Relaxed crystal structures

Ba2SrTeO6 (I4/m), relaxed in r2SCAN:
{"group": "I4/m", "cell": {"a": 6.059, "c": 8.66}, "sites": [["Ba", "4d", 0, 0.5, 0.25], ["Sr", "2a", 0, 0, 0], ["Te", "2b", 0, 0, 0.5], ["O", "4e", 0, 0, 0.2766], ["O", "8h", 0.2372, 0.319, 0]]}
